Relaxed structures: P63/mmc Co(0001) on Pm-3m LaZn(110)

11 cells of Co(0001) on 3 of LaZn(110), with [5-4-10] along [1-11]; the film is strained by +4.4% and −2.1% in the plane and −1.3% along its normal. The learned potential PET-MAD placed the film on the substrate, for up to three pairs of terminations. DFT then relaxed up to 6 Å on each side of the interface, with the rest of the substrate held and the rest of the film rigid, and the same atoms of each slab alone.

The interface (Co66La15Zn15), relaxed in r2SCAN+rVV10:
96
Lattice="3.7364 5.2841 0 -7.4728 5.2841 0 0 0 35.84" pbc="T T F"
La -3.737 5.269 6.603
La -0.001 5.269 6.603
La -3.737 10.553 6.603
Zn -1.864 2.626 6.734
Zn -5.6 7.91 6.734
Zn -1.864 7.91 6.734
Zn -5.599 5.289 9.112
Zn -1.863 5.289 9.112
Zn 1.873 5.289 9.112
La -3.735 2.642 9.285
La 0.002 2.642 9.285
La -3.735 7.926 9.285
La 0 0 11.838
Zn -1.868 2.642 11.838
Zn 1.868 2.642 11.838
La -3.736 5.284 11.838
La 0 5.284 11.838
Zn -1.868 7.926 11.838
Zn -5.63 5.306 14.348
Zn 1.865 5.281 14.323
Zn -1.853 5.286 14.35
La -3.735 2.651 14.515
La -0.015 2.644 14.557
La -3.744 7.943 14.554
La 3.697 5.246 17.018
La 0.018 5.304 17.011
La -3.738 5.386 16.992
Zn -2.009 2.758 17.244
Zn 1.82 2.596 17.29
Zn -1.716 7.954 17.258
Co -3.658 2.83 19.249
Co -4.222 7.656 19.32
Co -1.212 1.845 19.378
Co 0.751 3.308 19.387
Co -1.61 4.256 19.365
Co 2.769 4.725 19.439
Co -6.25 6.219 19.369
Co -1.907 6.638 19.388
Co -2.236 9.107 19.388
Co 0.489 5.737 19.524
Co -3.957 5.232 19.552
Co 0.163 1.959 21.348
Co -2.24 2.913 21.287
Co 2.208 3.377 21.329
Co -4.581 3.855 21.35
Co -0.184 4.354 21.341
Co -2.898 7.729 21.335
Co -3.22 10.141 21.312
Co -2.508 5.328 21.369
Co 1.894 5.811 21.395
Co -4.934 6.307 21.38
Co -0.532 6.789 21.353
Co -1.218 1.899 23.363
Co -3.583 2.848 23.371
Co 0.831 3.333 23.363
Co -1.56 4.285 23.374
Co 2.863 4.767 23.376
Co -3.937 5.249 23.374
Co 0.475 5.729 23.371
Co -6.316 6.213 23.374
Co -1.9 6.697 23.375
Co -4.263 7.654 23.371
Co -2.235 9.098 23.358
Co 0.197 1.988 25.326
Co -2.181 2.949 25.326
Co 2.235 3.429 25.326
Co -4.559 3.909 25.326
Co -0.143 4.39 25.326
Co -2.521 5.351 25.326
Co 1.895 5.831 25.326
Co -4.898 6.311 25.326
Co -0.483 6.792 25.326
Co -2.86 7.753 25.326
Co -3.2 10.154 25.326
Co -1.275 1.828 27.302
Co -3.653 2.789 27.302
Co 0.763 3.269 27.302
Co -1.615 4.23 27.302
Co 2.801 4.71 27.302
Co -3.992 5.191 27.302
Co 0.423 5.671 27.302
Co -6.37 6.151 27.302
Co -1.955 6.632 27.302
Co -4.332 7.592 27.302
Co -2.294 9.034 27.302
Co 0.197 1.988 29.278
Co -2.181 2.949 29.278
Co 2.235 3.429 29.278
Co -4.559 3.909 29.278
Co -0.143 4.39 29.278
Co -2.521 5.351 29.278
Co 1.895 5.831 29.278
Co -4.898 6.311 29.278
Co -0.483 6.792 29.278
Co -2.86 7.753 29.278
Co -3.2 10.154 29.278

The strained slab of P63/mmc Co(0001) alone (Co66), relaxed in r2SCAN+rVV10:
66
Lattice="3.7364 5.2841 0 -7.4728 5.2841 0 0 0 23.04" pbc="T T F"
Co -1.24 1.875 6.606
Co -3.617 2.836 6.606
Co 0.798 3.316 6.606
Co -1.579 4.277 6.606
Co 2.836 4.758 6.606
Co -3.957 5.238 6.606
Co 0.459 5.718 6.606
Co -6.335 6.199 6.606
Co -1.919 6.679 6.606
Co -4.297 7.64 6.606
Co -2.259 9.081 6.606
Co 0.18 1.993 8.517
Co -2.198 2.954 8.517
Co 2.218 3.434 8.517
Co -4.576 3.915 8.517
Co -0.16 4.395 8.517
Co -2.538 5.356 8.517
Co 1.878 5.836 8.517
Co -4.915 6.317 8.517
Co -0.5 6.797 8.517
Co -2.877 7.758 8.517
Co -3.217 10.159 8.517
Co -1.204 1.906 10.555
Co -3.582 2.867 10.555
Co 0.834 3.348 10.555
Co -1.544 4.308 10.555
Co 2.872 4.789 10.556
Co -3.922 5.269 10.555
Co 0.494 5.749 10.555
Co -6.299 6.23 10.555
Co -1.883 6.71 10.555
Co -4.261 7.671 10.555
Co -2.223 9.112 10.555
Co 0.218 2.016 12.508
Co -2.16 2.977 12.508
Co 2.256 3.457 12.508
Co -4.538 3.938 12.508
Co -0.122 4.418 12.508
Co -6.915 4.899 12.508
Co -2.5 5.379 12.508
Co 1.916 5.859 12.508
Co -4.878 6.34 12.508
Co -0.462 6.82 12.508
Co -2.839 7.781 12.508
Co -1.254 1.856 14.484
Co -3.632 2.817 14.484
Co 0.784 3.297 14.484
Co -1.594 4.258 14.484
Co 2.822 4.738 14.484
Co -3.972 5.219 14.484
Co 0.444 5.699 14.484
Co -6.349 6.179 14.484
Co -1.934 6.66 14.484
Co -4.311 7.62 14.484
Co -2.273 9.062 14.484
Co 0.218 2.016 16.46
Co -2.16 2.977 16.46
Co 2.256 3.457 16.46
Co -4.538 3.938 16.46
Co -0.122 4.418 16.46
Co -6.915 4.899 16.46
Co -2.5 5.379 16.46
Co 1.916 5.859 16.46
Co -4.878 6.34 16.46
Co -0.462 6.82 16.46
Co -2.839 7.781 16.46
